Relaxed crystal structures

KCd(CO3)F (P-6c2), relaxed in r2SCAN:
{"group": "P-6c2", "cell": {"a": 5.124, "c": 8.9}, "sites": [["K", "2a", 0, 0, 0], ["Cd", "2d", "1/3", "2/3", 0.25], ["C", "2f", "2/3", "1/3", 0.25], ["O", "6k", 0.3858, 0.1307, 0.25], ["F", "2c", "1/3", "2/3", 0]]}

BaMn(CO3)F2 (P63/m), relaxed in r2SCAN:
{"group": "P6_3/m", "cell": {"a": 4.915, "c": 9.828}, "sites": [["Ba", "2b", 0, 0, 0], ["Mn", "2c", "1/3", "2/3", 0.25], ["C", "2d", "2/3", "1/3", 0.25], ["O", "6h", 0.3736, 0.1256, 0.25], ["F", "4f", "1/3", "2/3", 0.0424]]}

BaCd(CO3)F2 (P63/m), relaxed in r2SCAN:
{"group": "P6_3/m", "cell": {"a": 4.965, "c": 10.01}, "sites": [["Ba", "2b", 0, 0, 0], ["Cd", "2c", "1/3", "2/3", 0.25], ["C", "2d", "2/3", "1/3", 0.25], ["O", "6h", 0.3709, 0.1507, 0.25], ["F", "4f", "1/3", "2/3", 0.0329]]}

BaCa(CO3)F2 (P63/mmc), relaxed in r2SCAN:
{"group": "P6_3/mmc", "cell": {"a": 4.942, "c": 10.163}, "sites": [["Ba", "2a", 0, 0, 0], ["Ca", "2c", "1/3", "2/3", 0.25], ["C", "2d", "1/3", "2/3", 0.75], ["O", "6h", 0.8166, 0.6332, 0.25], ["F", "4f", "1/3", "2/3", 0.0349]]}

BaCd(CO3)F2 (P63/mmc), relaxed in r2SCAN:
{"group": "P6_3/mmc", "cell": {"a": 4.955, "c": 9.999}, "sites": [["Ba", "2a", 0, 0, 0], ["Cd", "2c", "1/3", "2/3", 0.25], ["C", "2d", "1/3", "2/3", 0.75], ["O", "6h", 0.8161, 0.6322, 0.25], ["F", "4f", "1/3", "2/3", 0.0345]]}

AgCd(CO3)F (P-6c2), relaxed in r2SCAN:
{"group": "P-6c2", "cell": {"a": 5.009, "c": 8.534}, "sites": [["Ag", "2a", 0, 0, 0], ["Cd", "2d", "1/3", "2/3", 0.25], ["C", "2f", "2/3", "1/3", 0.25], ["O", "6k", 0.3735, 0.1457, 0.25], ["F", "2c", "1/3", "2/3", 0]]}

RaMn(CO3)F2 (P63/m), relaxed in r2SCAN:
{"group": "P6_3/m", "cell": {"a": 4.971, "c": 10.124}, "sites": [["Ra", "2b", 0, 0, 0], ["Mn", "2c", "1/3", "2/3", 0.25], ["C", "2d", "2/3", "1/3", 0.25], ["O", "6h", 0.3787, 0.1217, 0.25], ["F", "4f", "1/3", "2/3", 0.0476]]}

RaCa(CO3)F2 (P63/mmc), relaxed in r2SCAN:
{"group": "P6_3/mmc", "cell": {"a": 4.985, "c": 10.494}, "sites": [["Ra", "2a", 0, 0, 0], ["Ca", "2c", "1/3", "2/3", 0.25], ["C", "2d", "1/3", "2/3", 0.75], ["O", "6h", 0.8154, 0.6308, 0.25], ["F", "4f", "1/3", "2/3", 0.0412]]}

RaCa(CO3)F2 (P63/mmc), relaxed in PBEsol:
{"group": "P6_3/mmc", "cell": {"a": 4.959, "c": 10.394}, "sites": [["Ra", "2a", 0, 0, 0], ["Ca", "2c", "1/3", "2/3", 0.25], ["C", "2d", "1/3", "2/3", 0.75], ["O", "6h", 0.8166, 0.6332, 0.25], ["F", "4f", "1/3", "2/3", 0.0403]]}
